Relaxed surfaces of Ti4TaC4 (I4/m)

Miller indices refer to the conventional cell with roughly a = 6.9 Å, c = 4.3 Å. A slab's termination, or an adsorbate's site, needn't be the most stable one. Unless it was free, the lattice is the bulk crystal's, which may come from another functional.

A (001) slab (20 C, 5 Ta and 20 Ti atoms), relaxed in r2SCAN:
45
Lattice="6.9163 0 0 0 6.9163 0 0 0 23.5095" pbc="T T F"
C 4.844 0.7 7.38
C 0.7 2.072 7.38
C 6.217 4.844 7.38
C 2.072 6.217 7.38
Ti 2.694 1.254 7.524
Ti 5.662 2.694 7.524
Ti 1.254 4.222 7.524
Ti 4.222 5.662 7.524
Ta 0 0 7.629
Ti 4.747 0.757 9.626
C 2.761 1.382 9.589
Ti 0.757 2.169 9.626
C 5.534 2.761 9.589
Ta 3.458 3.458 9.568
C 1.382 4.156 9.589
Ti 6.159 4.747 9.626
C 4.156 5.534 9.589
Ti 2.169 6.159 9.626
Ta 0 0 11.755
C 4.842 0.686 11.755
Ti 2.703 1.296 11.755
C 0.686 2.074 11.755
Ti 5.621 2.703 11.755
Ti 1.296 4.213 11.755
C 6.23 4.842 11.755
Ti 4.213 5.621 11.755
C 2.074 6.23 11.755
Ti 4.747 0.757 13.883
C 2.761 1.382 13.921
Ti 0.757 2.169 13.883
C 5.534 2.761 13.921
Ta 3.458 3.458 13.942
C 1.382 4.156 13.921
Ti 6.159 4.747 13.883
C 4.156 5.534 13.921
Ti 2.169 6.159 13.883
Ta 0 0 15.88
Ti 2.694 1.254 15.985
Ti 5.662 2.694 15.985
Ti 1.254 4.222 15.985
Ti 4.222 5.662 15.985
C 4.844 0.7 16.129
C 0.7 2.072 16.129
C 6.217 4.844 16.129
C 2.072 6.217 16.129

A (001) slab with C2TaTi4 beyond the crystal's formula (38 C, 10 Ta and 40 Ti atoms), relaxed in r2SCAN:
88
Lattice="6.9163 0 0 0 13.8327 0 0 0 23.5095" pbc="T T F"
C 4.839 0.709 7.387
C 0.695 2.094 7.381
C 6.231 4.879 7.383
C 4.853 7.613 7.359
C 0.719 8.971 7.362
C 6.212 11.768 7.383
C 2.07 13.135 7.379
Ti 2.693 1.253 7.53
Ti 5.639 2.69 7.537
Ti 1.223 4.126 7.524
Ti 4.309 5.62 7.526
Ti 5.661 9.637 7.532
Ti 1.253 11.148 7.529
Ti 4.225 12.587 7.527
Ta 6.915 0.004 7.643
Ti 2.739 8.301 7.562
Ta 6.845 6.98 7.682
Ti 4.744 0.761 9.631
C 2.759 1.385 9.595
Ti 0.752 2.163 9.631
C 5.529 2.76 9.597
Ta 3.452 3.473 9.555
C 1.38 4.164 9.575
Ti 6.175 4.745 9.629
C 4.148 5.539 9.576
Ti 4.756 7.665 9.626
C 2.755 8.289 9.599
Ti 0.75 9.094 9.633
C 5.537 9.689 9.604
Ta 3.458 10.366 9.558
C 1.378 11.082 9.598
Ti 6.162 11.668 9.63
C 4.155 12.455 9.589
Ti 2.166 13.077 9.627
Ti 2.164 6.179 9.666
Ta 0 0 11.755
C 4.841 0.683 11.754
Ti 2.704 1.298 11.757
C 0.685 2.073 11.755
Ti 5.615 2.708 11.756
Ti 1.295 4.209 11.752
C 6.233 4.843 11.756
Ti 4.212 5.609 11.757
C 2.067 6.233 11.755
Ta 0 6.916 11.755
C 4.849 7.6 11.755
Ti 2.704 8.224 11.752
C 0.684 8.989 11.754
Ti 5.621 9.623 11.757
Ti 1.301 11.124 11.753
C 6.232 11.76 11.754
Ti 4.212 12.535 11.753
C 2.075 13.15 11.755
Ti 4.753 7.653 13.843
Ti 4.75 0.756 13.882
C 2.762 1.377 13.921
Ti 0.755 2.165 13.879
C 5.538 2.75 13.911
C 1.38 4.144 13.905
Ti 6.167 4.738 13.876
C 4.161 5.544 13.911
Ti 2.16 6.168 13.884
C 2.769 8.294 13.934
Ti 0.742 9.087 13.881
C 5.536 9.668 13.934
C 1.388 11.072 13.913
Ti 6.165 11.67 13.879
C 4.157 12.448 13.914
Ti 2.172 13.072 13.878
Ta 3.458 3.467 13.952
Ta 3.465 10.36 13.955
Ta 0.072 6.853 15.827
Ti 4.178 5.531 15.947
Ta 0.002 13.828 15.866
Ti 2.692 1.245 15.983
Ti 5.663 2.685 15.981
Ti 1.256 4.195 15.977
Ti 2.607 8.213 15.983
Ti 5.693 9.706 15.986
Ti 1.278 11.142 15.972
Ti 4.224 12.58 15.98
C 4.847 0.697 16.131
C 0.704 2.064 16.127
C 6.198 4.862 16.148
C 0.685 8.954 16.127
C 6.222 11.738 16.129
C 2.078 13.124 16.122
C 2.064 6.22 16.15

A (001) slab with TaTi4 beyond the crystal's formula (36 C, 10 Ta and 40 Ti atoms), relaxed in r2SCAN:
86
Lattice="9.7812 0 0 0 9.7812 0 0 0 23.5095" pbc="T T F"
C 1.964 0.965 7.385
C 8.805 1.958 7.357
C 5.866 2.933 7.357
C 2.926 3.925 7.385
C 3.936 6.823 7.396
C 0.954 7.849 7.396
Ti 6.934 1.093 7.523
Ti 3.863 2.066 7.541
Ti 1.027 2.825 7.541
Ti 7.738 3.797 7.523
Ti 2.073 5.909 7.553
Ti 8.922 6.956 7.558
Ti 5.75 7.716 7.558
Ti 2.818 8.762 7.553
Ta 0.1 0.069 7.679
Ta 4.79 4.822 7.679
Ta 9.764 4.908 9.53
Ta 4.908 9.764 9.53
Ti 2.072 1.004 9.642
C 6.86 0.965 9.575
C 3.917 1.956 9.599
Ti 8.777 2.062 9.62
Ti 5.894 2.828 9.62
C 0.974 2.935 9.599
Ti 2.819 3.887 9.642
C 7.811 3.925 9.575
C 1.964 5.87 9.62
C 8.798 6.879 9.577
C 5.874 7.793 9.577
C 2.926 8.801 9.62
Ti 6.935 5.894 9.661
Ti 3.875 6.943 9.655
Ti 1.016 7.729 9.655
Ti 7.737 8.778 9.661
Ti 6.941 0.998 11.74
C 8.797 1.948 11.738
C 5.875 2.943 11.738
Ti 7.731 3.893 11.74
Ta 0 0 11.755
C 1.948 0.98 11.758
Ti 3.904 2.052 11.757
Ti 0.987 2.838 11.757
C 2.943 3.91 11.758
Ta 4.891 4.891 11.755
Ti 2.05 5.888 11.769
C 6.838 5.871 11.752
C 3.906 6.839 11.772
Ti 8.794 6.943 11.752
Ti 5.878 7.729 11.752
C 0.984 7.833 11.772
Ti 2.84 8.784 11.769
C 7.834 8.801 11.752
Ti 2.044 1.003 13.849
Ti 2.847 3.887 13.849
C 6.855 0.98 13.89
C 3.907 1.989 13.932
Ti 8.765 2.052 13.855
Ti 5.906 2.838 13.855
C 0.983 2.902 13.932
C 7.817 3.911 13.89
C 1.97 5.856 13.935
Ti 6.962 5.894 13.868
C 8.807 6.846 13.911
Ti 3.887 6.953 13.89
Ti 1.004 7.719 13.89
C 5.865 7.826 13.911
C 2.921 8.816 13.935
Ti 7.71 8.778 13.868
Ta 4.873 0.018 13.979
Ta 0.017 4.873 13.979
Ta 4.991 4.96 15.83
Ta 9.681 9.712 15.83
Ti 6.963 1.019 15.957
Ti 4.032 2.065 15.951
Ti 0.859 2.825 15.951
Ti 7.708 3.872 15.957
Ti 2.043 5.984 15.986
Ti 8.754 6.956 15.969
Ti 5.918 7.716 15.969
Ti 2.847 8.688 15.986
C 8.827 1.932 16.114
C 5.845 2.958 16.114
C 6.855 5.856 16.125
C 7.817 8.816 16.125
C 3.915 6.848 16.153
C 0.976 7.823 16.153
